Relaxed structures: P3121 Te(10-10) on F-43m GaN(100)

3 cells of Te(10-10) on 8 of GaN(100), with [1-210] along [001]; the film is strained by +0.8% and +0.7% in the plane and −0.7% along its normal. The learned potential PET-MAD placed the film on the substrate, for up to three pairs of terminations. DFT then relaxed up to 6 Å on each side of the interface, with the rest of the substrate held and the rest of the film rigid, and the same atoms of each slab alone.

The interface (Ga72N72Te54), relaxed in r2SCAN+rVV10:
198
Lattice="3.1795 3.1795 0 -12.7181 12.7181 0 0 0 56" pbc="T T F"
Ga 1.591 1.589 6.85
Ga -1.588 4.769 6.85
Ga -4.768 7.948 6.85
Ga -7.947 11.128 6.85
N -0.079 1.592 7.412
N -3.258 4.771 7.412
N 0.078 4.771 7.418
N -6.438 7.951 7.412
N -3.102 7.95 7.418
N -9.617 11.13 7.412
N -6.281 11.13 7.418
N -9.461 14.309 7.418
Ga -0.001 0.003 8.544
Ga -3.18 3.183 8.544
Ga 0.001 3.18 8.544
Ga -6.36 6.362 8.544
Ga -3.178 6.359 8.544
Ga -9.539 9.542 8.544
Ga -6.358 9.539 8.544
Ga -9.537 12.719 8.544
N -1.589 3.177 9.672
N 1.59 3.185 9.674
N -4.769 6.356 9.672
N -1.59 6.364 9.674
N -7.949 9.536 9.672
N -4.769 9.544 9.674
N -11.128 12.716 9.672
N -7.949 12.723 9.674
Ga -1.589 1.591 10.795
Ga 1.59 1.591 10.794
Ga -4.769 4.77 10.795
Ga -1.589 4.771 10.794
Ga -7.948 7.95 10.795
Ga -4.769 7.95 10.794
Ga -11.127 11.129 10.795
Ga -7.948 11.13 10.794
N 0 1.59 11.913
N -3.179 4.769 11.913
N 0 4.769 11.913
N -6.359 7.949 11.913
N -3.179 7.949 11.913
N -9.539 11.128 11.913
N -6.359 11.128 11.913
N -9.539 14.308 11.913
Ga 0 0 13.037
Ga -3.18 3.179 13.037
Ga 0 3.179 13.037
Ga -6.359 6.359 13.037
Ga -3.179 6.359 13.037
Ga -9.539 9.539 13.037
Ga -6.359 9.539 13.037
Ga -9.539 12.718 13.037
N -1.59 3.179 14.162
N 1.59 3.18 14.162
N -4.769 6.359 14.162
N -1.59 6.359 14.162
N -7.949 9.539 14.162
N -4.769 9.539 14.162
N -11.128 12.718 14.162
N -7.949 12.718 14.162
Ga -1.59 1.59 15.286
Ga 1.59 1.59 15.286
Ga -4.769 4.769 15.286
Ga -1.59 4.769 15.286
Ga -7.949 7.949 15.286
Ga -4.769 7.949 15.286
Ga -11.128 11.128 15.286
Ga -7.949 11.128 15.286
N 0 1.59 16.41
N -3.179 4.769 16.41
N 0 4.769 16.41
N -6.359 7.949 16.41
N -3.179 7.949 16.41
N -9.539 11.128 16.41
N -6.359 11.128 16.41
N -9.539 14.308 16.41
Ga 0 0 17.534
Ga -3.179 3.179 17.534
Ga 0 3.179 17.534
Ga -6.359 6.359 17.534
Ga -3.179 6.359 17.534
Ga -9.539 9.539 17.534
Ga -6.359 9.539 17.534
Ga -9.539 12.718 17.534
N -1.59 3.179 18.658
N 1.59 3.18 18.658
N -4.769 6.359 18.658
N -1.59 6.359 18.658
N -7.949 9.539 18.658
N -4.769 9.539 18.658
N -11.128 12.718 18.658
N -7.949 12.718 18.658
Ga -1.59 1.59 19.782
Ga 1.59 1.59 19.782
Ga -4.769 4.769 19.782
Ga -1.59 4.769 19.782
Ga -7.949 7.949 19.782
Ga -4.769 7.949 19.782
Ga -11.128 11.128 19.782
Ga -7.949 11.128 19.782
N 0.002 1.59 20.891
N -3.186 4.771 20.894
N -0.007 4.76 20.893
N -6.362 7.953 20.91
N -3.189 7.952 20.905
N -9.532 11.123 20.906
N -6.353 11.123 20.91
N -9.531 14.301 20.898
Ga -0.003 3.171 22.045
Ga 3.158 3.191 22.024
Ga -3.154 6.346 22.019
Ga 0.004 6.343 22.019
Ga -6.351 6.354 22.014
Ga -6.346 9.538 22.018
Ga -9.558 12.727 22.026
Ga -6.374 12.721 22.013
N -1.614 3.157 23.123
N 1.595 3.178 23.136
N -4.774 6.355 23.126
N -1.588 6.363 23.141
N -7.945 9.537 23.143
N -11.137 12.724 23.127
N -4.764 9.543 23.18
N -7.94 12.698 23.153
Ga -4.723 7.903 24.236
Ga -7.924 7.977 24.25
Ga -7.966 11.114 24.242
Ga -8.046 14.352 24.239
Ga 1.554 1.608 24.314
Ga -1.571 4.718 24.28
Ga -4.674 4.758 24.26
Ga 1.568 4.761 24.331
N -9.554 14.265 25.337
N -0.02 1.633 25.37
N -0.033 4.705 25.377
N -3.166 4.809 25.355
N -3.16 7.927 25.424
N -6.325 7.989 25.358
N -9.563 11.099 25.38
N -6.365 11.129 25.428
Ga 0.02 3.162 26.415
Ga -2.814 6.248 26.397
Ga -9.467 12.806 26.41
Ga -6.018 9.531 26.491
Te -3.286 9.509 26.832
Te -6.625 12.774 26.791
Te -1.855 2.924 28.637
Te 1.437 3.274 28.61
Te -1.635 6.303 28.675
Te -10.632 12.297 28.684
Te -6.748 8.853 28.885
Te -4.136 8.091 29.483
Te -8.178 12.272 30.009
Te -8.537 9.832 31.744
Te -4.323 5.45 31.821
Te -0.052 1.219 31.867
Te -0.938 5.997 32.805
Te -5.178 10.236 32.805
Te -9.417 14.476 32.805
Te -1.465 2.66 33.82
Te -5.705 6.9 33.82
Te -9.944 11.139 33.82
Te 1.539 2.831 35.626
Te -2.701 7.07 35.626
Te -6.94 11.309 35.626
Te -2.528 4.407 36.646
Te -6.767 8.647 36.646
Te -11.007 12.886 36.646
Te 0.125 4.25 37.66
Te -4.115 8.489 37.66
Te -8.354 12.729 37.66
Te -0.051 1.241 39.467
Te -4.29 5.48 39.467
Te -8.53 9.719 39.467
Te -0.938 5.997 40.487
Te -5.178 10.236 40.487
Te -9.417 14.476 40.487
Te -1.465 2.66 41.501
Te -5.705 6.9 41.501
Te -9.944 11.139 41.501
Te 1.539 2.831 43.308
Te -2.701 7.07 43.308
Te -6.94 11.309 43.308
Te -2.528 4.407 44.328
Te -6.767 8.647 44.328
Te -11.007 12.886 44.328
Te 0.127 4.239 45.323
Te -4.112 8.478 45.323
Te -8.351 12.718 45.323
Te -0.018 1.199 47.196
Te -4.258 5.439 47.196
Te -8.497 9.678 47.196
Te -0.896 5.992 48.308
Te -5.136 10.231 48.308
Te -9.375 14.471 48.308
Te -1.462 2.56 49.204
Te -5.702 6.799 49.204
Te -9.941 11.039 49.204

The strained slab of P3121 Te(10-10) alone (Te54), relaxed in r2SCAN+rVV10:
54
Lattice="3.1795 3.1795 0 -12.7181 12.7181 0 0 0 34.56" pbc="T T F"
Te 1.425 2.67 6.678
Te -2.814 6.91 6.678
Te -7.054 11.149 6.678
Te -2.583 4.287 7.611
Te -6.822 8.526 7.611
Te -11.062 12.766 7.611
Te 0.069 4.117 8.663
Te -4.17 8.357 8.663
Te -8.41 12.596 8.663
Te -0.083 1.093 10.51
Te -4.323 5.333 10.51
Te -8.562 9.572 10.51
Te -0.969 5.854 11.519
Te -5.208 10.093 11.519
Te -9.447 14.332 11.519
Te -1.496 2.517 12.533
Te -5.735 6.756 12.533
Te -9.974 10.996 12.533
Te 1.508 2.687 14.34
Te -2.731 6.927 14.34
Te -6.97 11.166 14.34
Te -2.558 4.264 15.36
Te -6.798 8.503 15.36
Te -11.037 12.743 15.36
Te 0.094 4.107 16.374
Te -4.145 8.346 16.374
Te -8.384 12.585 16.374
Te -0.081 1.098 18.181
Te -4.321 5.337 18.181
Te -8.56 9.576 18.181
Te -0.969 5.854 19.201
Te -5.208 10.093 19.201
Te -9.447 14.332 19.201
Te -1.496 2.517 20.215
Te -5.735 6.756 20.215
Te -9.974 10.996 20.215
Te 1.508 2.687 22.022
Te -2.731 6.927 22.022
Te -6.97 11.166 22.022
Te -2.558 4.264 23.042
Te -6.798 8.503 23.042
Te -11.037 12.743 23.042
Te 0.097 4.096 24.036
Te -4.142 8.335 24.036
Te -8.382 12.574 24.036
Te -0.049 1.056 25.91
Te -4.288 5.295 25.91
Te -8.527 9.535 25.91
Te -0.927 5.849 27.022
Te -5.166 10.088 27.022
Te -9.405 14.328 27.022
Te -1.493 2.417 27.918
Te -5.732 6.656 27.918
Te -9.971 10.895 27.918
